Relaxed structures: R-3m TlErS2(0001) on P-3m1 BaMg2As2(0001)

4 cells of TlErS2(0001) on 3 of BaMg2As2(0001), with [11-20] along [1-100]; the film is strained by −1.9% and −1.9% in the plane and +1.5% along its normal. The learned potential PET-MAD placed the film on the substrate, for up to three pairs of terminations. DFT then relaxed up to 6 Å on each side of the interface, with the rest of the substrate held and the rest of the film rigid, and the same atoms of each slab alone.

The interface (18 As, 9 Ba, 12 Er, 18 Mg, 24 S and 12 Tl atoms), relaxed in r2SCAN+rVV10:
93
Lattice="0 7.7389 0 -6.702 -3.8694 0 0 0 60.48" pbc="T T F"
Mg -4.472 -2.578 7.381
Mg -2.239 1.292 7.381
Mg -0.004 5.161 7.381
As -2.237 -1.289 7.957
As -4.471 2.58 7.957
As -0.003 2.58 7.957
Ba -6.7 -3.865 10.154
Ba -4.466 0.005 10.154
Ba -2.232 3.874 10.154
As -4.468 -2.58 12.26
As -2.234 1.29 12.26
As 0 5.159 12.26
Mg -2.234 -1.29 13.059
Mg -4.468 2.58 13.059
Mg 0 2.58 13.059
Mg -4.468 -2.58 14.956
Mg -2.234 1.29 14.956
Mg 0 5.159 14.956
As -2.234 -1.29 15.754
As -4.468 2.58 15.754
As 0 2.58 15.754
Ba -4.468 0 17.872
Ba 0 0 17.872
Ba -2.234 3.869 17.872
As -4.468 -2.58 19.989
As -2.234 1.29 19.989
As 0 5.159 19.989
Mg -2.234 -1.29 20.788
Mg -4.468 2.58 20.788
Mg 0 2.58 20.788
Mg -4.468 -2.58 22.685
Mg -2.234 1.29 22.685
Mg 0 5.159 22.685
As -2.234 -1.29 23.483
As -4.468 2.58 23.483
As 0 2.58 23.483
Ba -4.47 0 25.599
Ba -2.237 3.865 25.601
Ba -0.001 7.732 25.603
As -4.474 -2.564 27.749
As -6.701 1.271 27.797
As -2.243 1.264 27.797
Mg -4.463 2.579 28.363
Mg -0.037 2.563 28.393
Mg -2.215 6.429 28.41
Tl -4.656 -0.403 30.951
Tl -4.669 3.341 31.152
S -3.454 1.388 32.934
S -0.087 3.33 32.929
S -3.474 5.262 32.869
S -0.097 7.192 32.937
Er -5.699 -2.473 34.432
Er -2.324 -0.546 34.422
Er -5.695 1.384 34.449
Er -2.313 3.329 34.409
S -4.547 -0.553 35.944
S -1.235 1.388 35.931
S -4.547 3.331 35.937
S -1.238 5.26 35.934
Tl -3.452 1.388 38.214
Tl -0.101 3.323 38.214
Tl -3.452 5.258 38.214
Tl -0.101 7.192 38.214
S -5.688 -2.482 40.494
S -2.337 -0.547 40.494
S -5.688 1.388 40.494
S -2.337 3.322 40.494
Er -4.569 -0.547 42.006
Er -1.218 1.388 42.006
Er -4.569 3.323 42.006
Er -1.218 5.257 42.006
S -3.453 1.388 43.518
S -0.102 3.323 43.518
S -3.453 5.257 43.518
S -0.102 7.192 43.518
Tl -5.686 -2.481 45.798
Tl -2.335 -0.546 45.798
Tl -5.686 1.388 45.798
Tl -2.335 3.323 45.798
S -4.603 -0.545 48.054
S -1.193 1.39 48.066
S -4.603 3.325 48.054
S -1.193 5.259 48.066
Er -3.439 1.388 49.582
Er -0.119 3.322 49.638
Er -3.439 5.257 49.582
Er -0.119 7.191 49.638
S -2.357 -0.544 51.128
S -2.357 3.325 51.128
S -5.662 -2.482 51.182
S -5.662 1.388 51.182
Tl -4.468 -0.546 53.06
Tl -4.468 3.323 53.06

The strained slab of R-3m TlErS2(0001) alone (12 Er, 24 S and 12 Tl atoms), relaxed in r2SCAN+rVV10:
48
Lattice="0 7.7389 0 -6.702 -3.8694 0 0 0 35.84" pbc="T T F"
Tl -4.67 -0.555 6.946
Tl -4.67 3.314 6.946
S -3.478 1.379 8.806
S -3.478 5.248 8.806
S -0.092 3.314 8.855
S -0.092 7.183 8.855
Er -2.324 -0.556 10.321
Er -2.324 3.314 10.321
Er -5.703 -2.49 10.356
Er -5.703 1.379 10.356
S -1.247 1.379 11.843
S -1.247 5.248 11.843
S -4.549 -0.556 11.856
S -4.549 3.314 11.856
Tl -3.456 1.379 14.126
Tl -0.105 3.314 14.126
Tl -3.456 5.248 14.126
Tl -0.105 7.183 14.126
S -5.691 -2.491 16.407
S -2.34 -0.556 16.407
S -5.691 1.378 16.407
S -2.34 3.313 16.407
Er -4.573 -0.556 17.918
Er -1.222 1.379 17.918
Er -4.573 3.313 17.918
Er -1.222 5.248 17.918
S -3.457 1.379 19.431
S -0.106 3.313 19.431
S -3.457 5.248 19.431
S -0.106 7.183 19.431
Tl -5.69 -2.49 21.711
Tl -2.339 -0.556 21.711
Tl -5.69 1.379 21.711
Tl -2.339 3.314 21.711
S -4.606 -0.554 23.966
S -1.196 1.38 23.979
S -4.606 3.315 23.966
S -1.196 5.25 23.979
Er -3.443 1.378 25.494
Er -3.443 5.248 25.494
Er -0.123 3.313 25.551
Er -0.123 7.182 25.551
S -2.361 -0.553 27.041
S -2.361 3.316 27.041
S -5.666 -2.491 27.094
S -5.666 1.378 27.094
Tl -4.472 -0.556 28.973
Tl -4.472 3.314 28.973
